Relaxed structures: amorphous SiO2/HfO2 with an oxide layer of 50% In and 50% Mg

Each slab has the added oxide between SiO2 below and HfO2 above. Learned potentials melted, quenched and relaxed it. DFT then relaxed only its middle, for up to 12 steps.

A slab (Hf24In4Mg4O106Si24), relaxed in r2SCAN:
162
Lattice="10.5 0 0 0 10.5 0 0 0 29" pbc="T T F"
O 4.413 2.258 5.465
O 3.94 5.146 5.515
O 2.058 3.404 5.654
O 4.41 7.723 5.769
O 2.868 0.084 5.926
O 1.858 6.798 5.924
O 5.436 10.142 5.856
Si 3.628 3.621 5.999
O 9.622 7.086 5.973
O 7.02 7.79 6.131
Si 4.308 0.776 6.214
O 0.536 1.276 6.162
Si 3.434 6.524 6.251
O 0.703 9.109 6.343
Si 5.616 8.594 6.42
O 10.113 3.799 6.495
Si 0.883 2.815 6.583
O 7.891 5.193 6.604
Si 0.564 7.515 6.601
Si 8.194 6.815 6.724
Si 1.424 10.497 6.662
O 8.135 2.381 7.316
Si 8.693 3.921 7.268
O 3.928 3.719 7.588
O 4.317 1.161 7.805
O 3.536 6.479 7.861
O 5.439 8.671 8.037
O 1.507 2.741 8.099
O 0.491 7.145 8.197
O 1.609 0.13 8.284
O 6.822 0.281 8.333
O 8.406 7.182 8.305
Si 4.563 2.6 8.542
Si 7.302 1.797 8.6
O 6.127 2.892 8.64
O 8.848 4.271 8.829
Si 1.221 1.483 9.086
Si 9.74 7.282 9.244
Si 6.03 9.64 9.187
O 10.129 1.58 9.288
Si 3.688 6.553 9.462
O 5.287 6.357 9.808
O 3.949 2.858 10.026
O 9.84 8.714 10.026
O 4.924 10.337 10.044
O 7.794 1.802 10.144
Mg 3.128 9.977 10.121
O 2.94 5.296 10.192
O 3.037 7.887 10.172
O 7.001 8.798 10.197
Si 8.922 4.681 10.368
O 9.745 6.093 10.371
O 1.921 1.112 10.478
Si 9.305 1.855 10.646
O 7.415 4.917 10.872
Si 3.611 4.082 11.048
Si 6.045 5.728 11.107
O 9.574 3.391 11.177
Si 9.739 9.389 11.519
O 9.636 0.57 11.602
O 4.967 4.694 11.752
Si 6.943 8.5 11.784
O 6.478 6.962 12.079
O 2.582 3.637 12.197
In 2.274 7.78 12.196
O 0.663 9.205 12.231
O 3.223 9.823 12.204
Mg 1.541 0.483 12.292
O 8.47 8.755 12.3
O 5.942 9.451 12.601
O 1.24 6.322 12.985
Si 4.456 9.505 13.238
O 1.57 1.695 13.702
Si 2.401 3.085 13.716
O 4.001 7.98 13.701
O 3.921 2.948 14.321
O 4.526 10.479 14.493
O 1.456 3.87 14.798
In 1.113 5.915 14.936
O 7.966 3.41 15.043
Hf 4.451 1.595 15.606
Mg 0.846 2.056 15.621
In 7.923 5.331 15.579
In 4.436 7.223 15.588
O 6.294 6.46 15.911
O 9.445 1.417 16.04
O 9.819 6.037 15.991
O 6.549 1.404 16.056
Si 8.002 2.184 16.072
O 2.663 6.465 16.096
O 2.613 1.269 16.167
O 4.669 7.848 17.64
O 4.554 2.496 17.697
O 7.981 2.556 17.718
O 7.865 5.178 17.732
O 4.471 0.03 17.784
O 0.872 2.439 17.786
O 4.545 5.29 17.861
O 0.898 7.403 17.949
O 7.991 7.724 17.878
O 0.935 10.357 17.855
O 7.963 0.019 17.979
Mg 2.799 6.45 18.087
Hf 9.614 6.525 18.06
Hf 2.644 1.029 18.17
Hf 6.203 1.049 18.249
Hf 9.76 0.986 18.212
Hf 6.19 6.39 18.155
Hf 4.413 3.855 19.231
O 2.494 4.804 19.173
O 9.863 4.846 19.207
Hf 4.437 8.973 19.335
Hf 0.975 3.627 19.415
Hf 7.952 3.805 19.352
Hf 1.007 8.861 19.359
Hf 7.961 9.029 19.416
O 6.246 4.873 19.632
O 2.714 10.074 19.591
O 9.758 10.049 19.662
O 6.161 10.106 19.668
O 2.727 2.334 19.782
O 9.638 2.315 19.809
O 6.293 2.365 19.773
O 2.807 7.596 19.795
O 6.179 7.594 19.818
O 9.66 7.565 19.858
O 0.964 3.488 21.477
O 4.465 3.486 21.475
O 7.966 3.485 21.475
O 0.964 8.738 21.485
O 4.464 8.736 21.48
O 7.969 8.735 21.483
O 0.967 0.961 21.674
O 4.467 0.96 21.672
O 7.971 0.959 21.675
O 0.967 6.212 21.677
O 4.465 6.212 21.676
O 7.968 6.21 21.675
Hf 2.717 2.075 21.96
Hf 6.219 2.073 21.959
Hf 9.718 2.075 21.962
Hf 2.716 7.326 21.968
Hf 6.218 7.324 21.966
Hf 9.717 7.326 21.969
Hf 0.966 4.739 23.063
Hf 4.466 4.736 23.061
Hf 7.967 4.736 23.061
Hf 0.967 9.991 23.067
Hf 4.468 9.989 23.064
Hf 7.969 9.988 23.066
O 2.719 3.444 23.431
O 6.217 3.444 23.429
O 9.714 3.443 23.434
O 2.722 8.695 23.44
O 6.215 8.696 23.434
O 9.715 8.693 23.443
O 2.716 0.637 23.487
O 6.219 0.637 23.486
O 9.719 0.635 23.49
O 2.716 5.884 23.491
O 6.217 5.884 23.489
O 9.717 5.884 23.491

A slab (Hf24In4Mg4O106Si24), relaxed in r2SCAN:
162
Lattice="10.5 0 0 0 10.5 0 0 0 29" pbc="T T F"
O 0.461 9.756 5.39
O 0.655 1.933 5.495
O 9.621 7.134 5.585
O 3.019 0.403 5.822
O 9.746 4.379 5.889
Si 1.363 0.512 5.999
Si 9.87 8.713 6.083
O 8.379 9.39 6.073
Si 10.28 2.947 6.48
Si 9.252 5.818 6.533
O 5.738 10.232 6.502
O 7.651 5.815 6.938
O 3.642 8.702 6.94
Si 4.124 10.233 6.88
O 8.962 2.128 7.018
O 4.944 6.432 7.016
Si 7.14 9.61 7.13
O 2.16 6.698 7.479
O 0.056 8.493 7.536
O 1.25 0.537 7.615
Si 6.43 6.566 7.731
Si 3.674 7.267 7.651
O 0.745 3.134 7.795
O 6.796 8.162 7.794
O 10.139 5.967 7.889
Si 0.728 7.141 8.131
O 7.773 0.113 8.243
O 4.055 0.388 8.373
Si 8.644 1.46 8.47
Si 0.999 1.764 8.652
O 3.961 7.389 9.246
O 10.061 1.279 9.275
O 6.143 5.999 9.252
O 7.911 2.623 9.355
O 2.26 1.896 9.627
O 1.088 7.335 9.682
Si 3.354 0.691 9.83
Si 4.935 6.502 10.199
O 2.435 10.008 10.532
O 4.526 1.19 10.801
O 4.168 5.201 10.809
Si 7.929 3.028 10.931
O 9.95 6.035 11.098
Si 0.841 6.859 11.179
O 7.616 4.616 11.349
O 5.388 7.501 11.348
O 6.926 1.933 11.545
O 9.482 3.247 11.576
Si 9.167 4.855 11.938
Si 1.574 9.78 11.917
O 0.053 10.452 11.934
Si 5.64 1.047 11.974
Si 3.195 4.823 12.045
O 1.887 5.87 11.981
O 1.187 8.176 12.09
O 5.824 9.957 12.196
O 2.646 3.387 12.257
Si 6.03 8.399 12.525
O 7.592 8.101 12.668
O 2.353 10.465 13.144
Si 9.737 0.048 13.346
O 5.142 1.699 13.341
Mg 1.794 1.953 13.302
O 9.451 5.352 13.449
O 3.884 5.572 13.418
O 8.292 0.816 13.494
O 5.19 7.865 13.863
O 10.449 1.417 14.128
In 2.057 6.595 14.219
In 8.252 6.976 14.151
O 9.759 9.148 14.187
O 6.538 5.612 14.285
Si 5.098 6.294 14.379
Si 8.889 1.734 14.788
Si 4.591 1.898 14.833
O 2.993 2.263 14.752
O 8.591 3.29 15.059
O 1.988 8.303 15.158
Mg 2.964 10.079 15.164
O 1.435 4.983 15.285
O 5.171 3.258 15.498
Mg 9.977 4.708 15.552
Mg 6.88 4.153 15.696
O 4.7 0.586 15.763
O 4.431 6.123 15.83
O 8.772 6.264 15.934
In 3.142 3.925 16.01
In 0.212 9.141 16.045
O 1.441 0.3 16.101
O 8.578 0.849 16.053
O 6.712 4.952 17.522
O 3.086 2.383 17.646
O 10.446 7.639 17.619
O 10.246 5.01 17.669
O 10.249 2.235 17.843
O 6.701 2.253 17.774
O 3.105 4.988 17.764
O 6.662 7.445 17.806
O 6.699 10.222 17.783
O 10.099 10.182 17.806
O 3.151 7.463 17.915
O 3.272 10.292 17.873
Hf 1.449 0.906 18.016
Hf 5.017 0.851 18.006
Hf 8.384 6.192 17.971
Hf 4.927 6.259 18.025
Hf 8.406 0.926 18.079
Hf 1.443 6.215 18.212
Hf 6.684 3.576 19.264
Hf 10.188 3.578 19.299
Hf 6.706 8.846 19.309
Hf 3.23 8.891 19.346
Hf 3.172 3.543 19.351
O 4.959 4.738 19.403
O 8.413 4.716 19.403
Hf 10.178 8.849 19.364
O 1.425 9.954 19.512
O 1.426 4.737 19.598
O 5 9.972 19.582
O 8.433 9.965 19.609
O 4.884 2.18 19.689
O 4.957 7.435 19.749
O 8.545 7.409 19.655
O 1.514 2.203 19.774
O 8.437 2.215 19.758
O 1.363 7.418 19.811
O 3.194 3.324 21.438
O 6.696 3.325 21.439
O 10.197 3.323 21.441
O 3.197 8.574 21.436
O 6.7 8.576 21.435
O 10.2 8.575 21.434
O 3.196 0.797 21.631
O 6.699 0.799 21.633
O 10.197 0.796 21.635
O 3.197 6.048 21.634
O 6.695 6.047 21.633
O 10.194 6.047 21.635
Hf 1.446 1.911 21.923
Hf 4.947 1.912 21.92
Hf 8.448 1.912 21.924
Hf 1.446 7.161 21.919
Hf 4.947 7.163 21.92
Hf 8.444 7.161 21.921
Hf 3.196 4.575 23.023
Hf 6.694 4.575 23.023
Hf 10.195 4.575 23.025
Hf 3.196 9.825 23.021
Hf 6.697 9.826 23.021
Hf 10.197 9.823 23.022
O 1.447 0.47 23.448
O 4.946 0.471 23.445
O 8.446 0.472 23.45
O 1.446 3.279 23.395
O 4.946 3.279 23.393
O 8.448 3.28 23.396
O 1.446 5.721 23.446
O 4.946 5.721 23.448
O 8.443 5.721 23.449
O 1.446 8.529 23.39
O 4.949 8.531 23.391
O 8.447 8.53 23.392

A slab (Hf24In4Mg4O106Si24), relaxed in r2SCAN:
162
Lattice="10.5 0 0 0 10.5 0 0 0 29" pbc="T T F"
O 3.448 8.718 5.494
O 0.634 7.739 5.648
O 6.03 9.548 5.623
O 8.596 8.468 5.982
O 4.009 0.845 6.09
Si 2.166 7.961 6.219
Si 4.506 9.771 6.205
O 7.993 0.663 6.255
O 9.42 3.087 6.373
O 2.666 6.396 6.446
Si 7.485 9.611 6.396
O 9.349 5.873 6.465
Si 9.773 7.464 6.538
O 10.472 0.589 6.639
O 3.148 3.468 6.557
Si 9.185 1.55 6.933
Si 3.411 1.947 7.152
Si 9.834 4.478 7.179
Si 2.521 4.906 7.154
O 0.948 4.583 7.327
O 1.863 9.152 7.334
Si 1.078 0.036 7.695
O 2.069 1.305 7.811
O 4.611 9.432 7.802
O 7.209 9.273 7.959
O 10.144 7.732 8.115
O 4.399 2.02 8.45
O 8.902 1.745 8.533
O 3.348 5.159 8.511
O 9.188 4.302 8.667
Si 5.838 8.989 8.757
O 0.243 10.16 9.035
O 5.655 7.423 9.145
Si 4.62 6.025 9.316
Si 9.397 2.933 9.523
O 5.683 4.847 9.49
Si 0.086 8.578 9.457
O 1.495 7.87 9.842
Si 3.934 2.081 10.026
O 0.373 2.802 10.146
O 5.724 9.815 10.148
O 2.947 3.317 10.232
O 1.235 5.283 10.279
O 3.17 0.786 10.608
O 3.665 6.478 10.55
Si 2.027 6.642 10.735
O 8.417 2.966 10.845
Si 1.508 3.774 10.825
O 9.637 8.636 10.788
O 5.261 2.328 11.048
In 6.633 4.13 11.075
Si 5.256 9.377 11.64
O 8.995 0.521 11.746
O 1.038 10.076 11.678
O 3.62 9.142 11.83
Si 2.576 10.486 11.922
Si 9.98 9.723 11.998
O 5.973 8.037 12.077
Si 8.689 2.008 12.307
O 1.906 6.788 12.308
O 1.683 3.786 12.415
O 6.854 5.517 12.429
O 5.59 0.143 12.609
Si 5.587 1.746 12.628
O 7.13 2.244 12.783
Mg 2.903 5.196 13.008
Si 6.121 6.766 13.133
O 9.771 2.602 13.237
O 2.77 0.622 13.331
Mg 3.106 7.873 13.364
O 4.526 6.361 13.454
O 9.769 9.212 13.501
O 4.673 2.614 13.597
In 0.784 3.422 14.433
O 6.968 7.28 14.364
O 2.301 8.803 14.736
O 2.218 5.422 14.751
O 2.405 2.381 15.105
Si 4.032 2.529 15.174
Si 9.791 9.335 15.162
Hf 2.364 0.061 15.402
O 0.25 0.138 15.588
Mg 0.664 6.179 15.619
O 4.422 1.044 15.728
O 10.197 4.462 15.747
In 4.061 5.93 15.655
O 4.606 3.897 15.824
O 10.204 7.89 15.8
In 6.56 8.639 15.843
O 8.334 9.7 15.801
O 4.712 7.809 16.08
O 2.865 10.131 17.312
O 0.754 2.455 17.625
O 8.732 2.483 17.562
O 3.461 5.785 17.648
O 0.827 6.058 17.596
O 5.882 9.635 17.606
O 5.98 5.793 17.69
O 8.781 5.942 17.676
Hf 10.007 0.881 17.841
O 5.933 2.426 17.782
O 3.427 2.513 17.771
Hf 9.873 4.188 17.831
O 0.281 9.475 17.935
Hf 4.549 0.813 17.978
Hf 9.997 7.595 17.966
Hf 4.684 4.138 18.132
Mg 4.663 7.495 18.082
O 8.375 0.501 19.034
O 8.304 7.981 18.956
Hf 7.291 5.951 19.138
O 3.048 7.874 19.144
Hf 7.346 2.424 19.164
Hf 2.032 2.522 19.246
Hf 2.093 5.993 19.208
Hf 1.958 9.547 19.177
Hf 7.017 9.478 19.296
O 8.403 4.18 19.357
O 3.171 0.692 19.535
O 0.582 0.855 19.626
O 3.2 4.245 19.583
O 0.639 4.255 19.555
O 5.852 0.719 19.695
O 5.94 4.193 19.718
O 0.58 7.603 19.69
O 5.889 7.704 19.681
O 1.777 2.485 21.337
O 7.027 2.475 21.338
O 1.78 5.973 21.332
O 7.029 5.977 21.335
O 1.779 9.476 21.336
O 7.03 9.471 21.337
O 4.502 2.474 21.531
O 9.75 2.479 21.528
O 4.504 5.974 21.528
O 9.753 5.977 21.525
O 4.503 9.473 21.528
O 9.755 9.48 21.53
Hf 0.367 0.73 21.821
Hf 5.618 0.724 21.821
Hf 0.37 4.228 21.818
Hf 5.619 4.226 21.82
Hf 0.37 7.726 21.816
Hf 5.622 7.724 21.821
Hf 3.033 2.476 22.919
Hf 8.284 2.476 22.921
Hf 3.034 5.974 22.916
Hf 8.287 5.975 22.918
Hf 3.035 9.473 22.918
Hf 8.285 9.474 22.919
O 1.741 0.732 23.29
O 4.181 0.723 23.343
O 6.99 0.725 23.291
O 9.431 0.728 23.346
O 1.742 4.232 23.294
O 4.184 4.225 23.344
O 6.993 4.229 23.291
O 9.434 4.227 23.344
O 1.743 7.725 23.288
O 4.183 7.724 23.345
O 6.994 7.726 23.294
O 9.435 7.725 23.34

A slab (Hf24In4Mg4O106Si24), relaxed in r2SCAN:
162
Lattice="10.5 0 0 0 10.5 0 0 0 28" pbc="T T F"
O 0.962 0.732 5.139
O 6.463 9.793 5.085
O 8.982 10.395 5.146
O 8.366 7.775 5.323
O 3.79 0.089 5.367
O 9.45 2.54 5.387
O 7.145 3.904 5.466
Si 9.97 1.032 5.746
O 9.337 5.275 5.696
Si 7.912 9.303 5.664
O 4.889 5.607 5.769
O 4.597 8.189 5.813
Si 5.062 9.721 5.923
Si 2.286 0.317 6.003
O 4.737 3.018 6.009
Si 8.681 3.822 6.034
Si 5.747 4.28 6.201
Si 9.066 6.73 6.378
Si 4.341 6.861 6.674
O 0.046 7.358 6.708
O 1.889 9.407 6.714
O 2.49 1.681 6.876
O 2.732 6.909 7.019
Si 3.699 2.698 7.199
Si 1.471 7.931 7.272
O 7.829 9.237 7.298
O 9.979 0.842 7.362
O 5.452 10.163 7.462
O 8.011 6.479 7.637
O 8.748 3.639 7.654
O 3.157 4.156 7.739
O 6.177 4.528 7.752
O 5.326 6.929 7.984
O 4.516 2.015 8.418
O 0.675 4.201 8.378
Si 6.609 5.971 8.358
Si 6.807 9.943 8.352
O 7.765 0.676 8.892
Si 9.388 1.002 8.882
O 1.171 8.208 8.856
Si 2.129 3.94 8.997
Si 9.684 3.965 8.995
Si 3.456 1.326 9.511
O 2.573 10.426 9.455
O 2.279 2.442 9.628
O 9.609 2.446 9.626
O 6.622 8.899 9.582
O 10.341 10.428 9.665
Si 1.212 9.563 9.809
O 9.505 5.236 10.024
O 6.627 5.859 9.964
O 2.49 4.875 10.231
O 4.517 1.189 10.669
In 10.173 6.977 11.076
Si 7.076 8.823 11.16
O 1.185 8.856 11.27
Si 5.878 6.066 11.393
O 4.252 6.208 11.378
O 8.656 8.495 11.436
Si 2.985 5.255 11.713
O 6.622 10.28 11.702
O 6.305 7.56 11.896
Si 5.167 0.515 11.962
O 1.57 5.908 12.243
O 6.28 4.88 12.415
O 4.2 9.938 12.587
Mg 2.417 9.347 12.779
O 5.515 1.775 12.938
O 3.465 4.21 12.872
O 10.205 7.199 13.219
Mg 9.002 8.713 13.561
Hf 5.236 3.762 13.726
Si 1.167 6.635 13.705
O 2.353 7.7 13.874
O 7.204 8.979 14.152
O 8.025 1.185 14.356
O 1.959 10.277 14.469
In 6.129 0.406 14.649
In 5.895 7.575 14.661
O 0.033 1.769 15.021
O 2.58 2.359 14.986
O 1.044 5.629 14.952
O 5.229 5.634 14.983
O 9.798 9.711 15.108
Si 9.253 0.739 15.207
Si 1.614 1.144 15.207
O 5.466 2.527 15.283
O 4.774 9.303 15.316
Mg 2.311 4.176 15.415
Mg 2.806 8.683 15.476
O 1.337 8.012 16.702
O 1.254 0.712 16.826
O 6.404 0.517 16.884
O 9.094 0.8 16.896
O 3.735 4.229 16.921
O 6.385 7.579 16.865
O 1.151 3.989 16.977
O 9.11 4.065 17.036
In 10.428 5.823 17.007
O 3.839 7.627 17.038
O 9.242 7.585 17.002
O 3.917 0.601 17.176
O 6.285 4.158 17.159
Hf 10.399 9.286 17.194
Hf 5.18 2.385 17.271
Hf 5.153 5.832 17.298
Hf 10.394 2.482 17.429
Hf 5.151 9.358 17.405
Hf 7.72 0.595 18.539
Hf 7.814 7.559 18.508
Hf 2.452 7.674 18.533
Hf 2.518 0.656 18.597
Hf 2.502 4.171 18.572
Hf 7.75 4.178 18.555
O 1.382 5.968 18.558
O 6.63 2.293 18.731
O 1.324 9.457 18.735
O 1.335 2.356 18.844
O 6.589 5.951 18.785
O 6.646 9.333 18.791
O 9.163 9.439 18.875
O 9.136 2.339 19.006
O 3.871 2.477 18.969
O 3.888 5.845 18.987
O 9.089 5.87 19.002
O 3.868 9.348 19.028
O 2.735 0.637 20.671
O 7.987 0.643 20.657
O 2.735 4.126 20.678
O 7.988 4.139 20.657
O 2.737 7.625 20.671
O 7.99 7.637 20.654
O 0.012 0.639 20.867
O 5.258 0.639 20.855
O 0.013 4.137 20.87
O 5.26 4.137 20.86
O 0.016 7.639 20.862
O 5.261 7.635 20.851
Hf 9.397 2.389 21.149
Hf 9.398 5.889 21.145
Hf 4.145 9.385 21.148
Hf 9.4 9.389 21.146
Hf 4.14 2.387 21.157
Hf 4.143 5.885 21.156
Hf 6.729 0.639 22.24
Hf 6.732 4.139 22.242
Hf 6.731 7.638 22.237
Hf 1.48 0.635 22.258
Hf 1.478 4.134 22.262
Hf 1.48 7.634 22.256
O 2.771 2.379 22.635
O 8.019 2.392 22.614
O 2.77 5.883 22.63
O 8.02 5.893 22.609
O 2.772 9.38 22.619
O 8.019 9.389 22.607
O 0.328 2.386 22.686
O 5.58 2.389 22.676
O 0.327 5.889 22.682
O 5.58 5.892 22.676
O 0.329 9.386 22.683
O 5.58 9.389 22.67

A slab (Hf24In4Mg4O106Si24), relaxed in r2SCAN:
162
Lattice="10.5 0 0 0 10.5 0 0 0 29" pbc="T T F"
O 3.967 4.629 5.382
O 3.258 1.998 5.617
O 1.226 3.705 5.673
O 4.621 7.228 5.715
Si 2.859 3.557 5.977
O 6.643 5.344 6.045
Si 5.016 5.669 6.129
O 9.648 1.973 6.445
O 9.304 4.615 6.425
O 6.356 9.007 6.379
O 3.869 9.921 6.434
O 8.404 7.239 6.483
Si 4.815 8.59 6.649
O 8.76 9.915 6.606
Si 10.417 3.417 6.656
Si 8.084 5.656 6.81
Si 3.644 0.997 6.864
Si 7.81 8.662 7.011
Si 8.967 0.831 7.394
O 5.014 1.647 7.452
O 2.965 3.715 7.588
O 4.716 5.544 7.707
O 2.458 1.23 8.006
O 7.546 1.38 7.952
O 0.539 3.223 8.174
O 4.599 8.04 8.178
O 8.011 5.58 8.438
O 2.336 6.853 8.362
Si 2.073 2.758 8.54
Si 6.07 1.26 8.6
Si 3.93 6.607 8.604
O 7.625 8.585 8.644
O 9.85 0.458 8.688
O 5.637 10.237 8.968
O 10.43 6.488 9.162
O 0.984 8.976 9.254
Si 1.23 7.365 9.486
Si 9.023 5.827 9.67
Si 6.783 9.417 9.8
O 6.13 2.256 9.871
Si 0.234 10.258 9.86
O 2.325 3.185 10.138
O 4.277 6.148 10.105
O 1.365 0.851 10.256
O 9.416 4.367 10.261
O 7.463 0.17 10.662
O 8.293 6.618 10.877
O 6.296 8.324 10.858
O 1.553 6.803 11.011
Si 6.886 1.627 11.186
Si 1.611 2.096 11.222
In 2.954 5.239 11.199
O 10.071 9.734 11.248
O 0.192 2.611 11.708
Si 9.391 3.569 11.652
O 8.078 2.593 11.769
Si 7.139 7.311 11.817
O 5.686 1.597 12.25
O 2.663 1.852 12.384
O 6.002 6.245 12.385
Mg 0.412 6.157 12.85
Si 0.127 9.483 12.785
O 1.71 9.953 12.804
O 9.505 4.567 12.913
O 2.083 4.693 12.919
O 7.82 8.004 13.062
O 0.041 7.986 13.354
Si 2.526 0.656 13.528
Si 5.539 0.9 13.722
O 4.055 0.231 13.842
O 6.766 10.401 13.773
O 9.83 10.454 13.804
Si 5.806 5.897 13.952
O 4.222 5.372 14.189
Mg 8.493 3.66 14.394
O 6.825 4.742 14.441
Si 2.571 5.169 14.437
O 1.534 6.317 14.733
O 1.722 1.271 14.769
O 5.711 2.048 14.841
Hf 7.536 8.961 14.859
O 6.193 7.089 14.984
Mg 0.303 7.68 15.39
Hf 10.442 0.64 15.581
O 9.17 2.217 15.591
In 4.518 3.342 15.665
O 2.553 4.069 15.689
O 8.783 7.403 15.88
O 8.949 4.663 16.034
O 1.192 9.417 16.102
O 6.128 9.409 16.189
O 8.933 9.866 16.247
Hf 7.42 5.893 16.301
O 5.527 4.803 16.715
O 0.46 2.021 17.411
Hf 9.098 3.224 17.418
O 0.375 7.375 17.531
O 7.233 2.285 17.764
O 3.938 2.733 17.758
Hf 1.912 3.599 17.827
O 7.093 7.339 17.774
O 3.783 8.04 17.831
Hf 9.011 8.488 17.815
Hf 1.798 8.859 17.887
Hf 5.707 8.884 17.969
O 7.732 4.806 18.276
Hf 5.94 3.864 18.4
O 0.103 4.38 18.359
O 2.568 5.263 18.6
O 7.642 9.736 18.74
O 10.486 9.665 18.651
O 2.423 0.066 18.814
O 5.29 0.154 18.85
In 0.41 1.034 19.339
Hf 7.22 1.043 19.338
Hf 3.801 1.362 19.329
In 0.337 6.227 19.313
Hf 3.837 6.637 19.374
Mg 7.18 6.426 19.535
O 9.028 2.071 19.65
O 5.355 5.288 19.556
O 2.05 2.565 19.706
O 9.043 7.369 19.698
O 2.014 7.639 19.809
O 5.601 2.424 19.887
O 5.507 7.827 19.861
O 0.282 1.2 21.47
O 3.787 1.2 21.474
O 7.283 1.202 21.473
O 0.284 6.449 21.47
O 3.786 6.45 21.473
O 7.279 6.451 21.474
O 0.286 3.725 21.665
O 3.787 3.727 21.665
O 7.281 3.728 21.667
O 0.284 8.977 21.665
O 3.787 8.977 21.666
O 7.282 8.979 21.664
Hf 2.037 2.611 21.953
Hf 5.534 2.61 21.957
Hf 9.033 2.611 21.954
Hf 2.035 7.862 21.951
Hf 5.535 7.86 21.955
Hf 9.034 7.862 21.954
Hf 0.286 5.197 23.053
Hf 3.786 5.197 23.056
Hf 7.283 5.196 23.058
Hf 0.285 10.449 23.054
Hf 3.787 10.446 23.057
Hf 7.285 10.447 23.056
O 2.031 1.242 23.427
O 5.538 1.241 23.433
O 9.037 1.241 23.429
O 2.032 6.491 23.423
O 5.534 6.49 23.431
O 9.036 6.488 23.424
O 2.038 4.049 23.48
O 5.533 4.046 23.488
O 9.034 4.047 23.48
O 2.037 9.301 23.478
O 5.535 9.298 23.484
O 9.034 9.299 23.48

A slab (Hf24In4Mg4O106Si24), relaxed in r2SCAN:
162
Lattice="10.5 0 0 0 10.5 0 0 0 29" pbc="T T F"
O 2.502 4.258 5.314
O 5.231 5.897 5.536
O 10.445 3.09 5.732
Si 3.899 4.96 5.963
O 7.493 2.953 6.158
O 7.966 6.501 6.193
Si 1.437 3.488 6.327
O 4.702 3.563 6.291
Si 9.06 3.06 6.673
Si 6.396 6.218 6.68
O 0.376 6.528 6.705
O 3.147 6.063 6.936
O 2.119 2.193 6.991
Si 6.14 3.351 7.04
Si 9.309 6.097 7.076
O 9.16 4.525 7.317
O 5.918 7.503 7.536
O 6.425 4.864 7.617
Si 1.668 5.991 7.626
O 9.197 1.808 7.706
O 1.319 4.409 7.687
O 5.834 2.175 8.11
O 5.696 10.062 8.274
O 3.481 0.656 8.356
Si 2.323 1.757 8.543
O 9.209 6.753 8.524
Si 6.169 8.598 8.695
Si 5.029 0.92 8.774
O 7.749 8.847 8.887
O 0.892 1.212 9.065
O 1.892 6.64 9.106
Si 9.854 1.72 9.188
O 2.819 2.853 9.633
O 9.645 3.096 9.941
O 9.078 0.47 9.985
Si 9.283 6.783 10.126
O 5.599 8.035 10.085
Si 8.577 9.442 10.171
O 5.144 1.056 10.384
O 9.765 8.339 10.418
Si 2.449 7.22 10.577
O 10.127 5.519 10.682
O 2.81 8.849 10.677
O 7.812 6.659 10.822
O 3.644 6.239 11.13
O 2.02 0.913 11.208
Si 2.406 2.5 11.178
Si 10.156 3.985 11.213
Si 6.698 7.758 11.264
O 5.83 4.646 11.407
O 7.522 9.182 11.451
O 1.159 3.435 11.57
O 1.306 7.211 11.713
Si 2.543 10.017 11.809
Si 4.847 1.291 11.962
O 3.744 2.528 12.103
Si 4.892 5.76 12.075
In 7.146 3.473 12.429
O 9.129 3.706 12.408
O 5.793 7.116 12.438
O 4.041 10.418 12.526
O 6.198 1.632 12.739
O 1.639 9.689 13.093
Si 1.353 7.029 13.314
O 1.221 5.402 13.373
O 4.404 5.136 13.528
O 2.661 7.51 14.102
O 0.054 7.672 14.113
Mg 3.406 9.35 14.444
O 6.652 3.74 14.472
O 1.166 2.985 14.709
Si 5.122 4.266 14.712
Si 1.008 4.606 14.734
In 0.233 9.7 14.748
O 4.458 2.83 15.13
O 7.558 7.02 15.098
O 9.966 4.77 15.236
O 4.864 8.247 15.194
Mg 3.692 6.649 15.522
Hf 6.719 8.713 15.487
O 8.82 9.559 15.519
O 5.707 0.187 15.739
In 9.43 6.739 15.661
O 2 10.476 15.67
O 8.521 1.794 15.829
Hf 6.606 1.988 15.854
In 2.641 2.149 15.874
O 2.007 5.227 15.853
O 5.101 5.304 15.935
Mg 9.981 2.96 16.027
Mg 8.858 0.233 17.316
O 0.775 1.969 17.251
O 0.176 6.9 17.348
O 6.386 3.268 17.448
O 3.589 1.218 17.53
O 6.635 8.637 17.486
O 3.482 6.433 17.616
O 6.974 0.826 17.738
O 3.455 9.166 17.74
O 0.032 9.649 17.713
O 3.403 3.889 17.75
O 10.051 4.368 17.933
Hf 1.712 5.356 17.943
O 7.372 5.727 17.935
Hf 5.214 10.32 17.943
Hf 1.83 10.468 17.926
Hf 5.214 5.042 17.951
Si 8.747 5.156 18.639
O 8.946 1.549 18.995
Hf 10.495 8.061 19.094
Hf 6.973 2.304 19.183
Hf 0.132 2.546 19.156
Hf 3.522 2.518 19.229
Hf 7.086 7.651 19.219
Hf 3.521 7.756 19.195
O 5.301 6.58 19.318
O 5.184 1.267 19.448
O 1.698 6.711 19.398
O 1.779 1.342 19.479
O 9.037 6.525 19.463
O 1.684 3.964 19.596
O 8.652 9.005 19.604
O 5.297 9.087 19.636
O 1.743 9.185 19.625
O 5.227 3.835 19.664
O 8.402 3.954 19.677
O 3.463 2.721 21.31
O 6.965 2.723 21.309
O 10.466 2.721 21.31
O 3.464 7.971 21.313
O 6.968 7.972 21.312
O 10.466 7.971 21.312
O 3.47 5.247 21.506
O 6.97 5.25 21.504
O 10.471 5.248 21.506
O 3.469 10.497 21.506
O 6.969 10.498 21.503
O 10.469 10.497 21.506
Hf 1.719 4.133 21.796
Hf 5.22 4.134 21.793
Hf 8.72 4.135 21.794
Hf 1.718 9.383 21.797
Hf 5.219 9.385 21.795
Hf 8.719 9.384 21.796
Hf 3.47 1.47 22.894
Hf 6.97 1.47 22.892
Hf 10.47 1.47 22.894
Hf 3.471 6.718 22.896
Hf 6.971 6.719 22.895
Hf 10.471 6.719 22.896
O 1.72 0.321 23.32
O 5.221 0.323 23.319
O 8.719 0.322 23.319
O 1.716 2.763 23.269
O 5.217 2.764 23.265
O 8.717 2.764 23.265
O 1.722 5.571 23.321
O 5.222 5.572 23.32
O 8.721 5.572 23.319
O 1.716 8.012 23.271
O 5.217 8.014 23.267
O 8.719 8.014 23.269
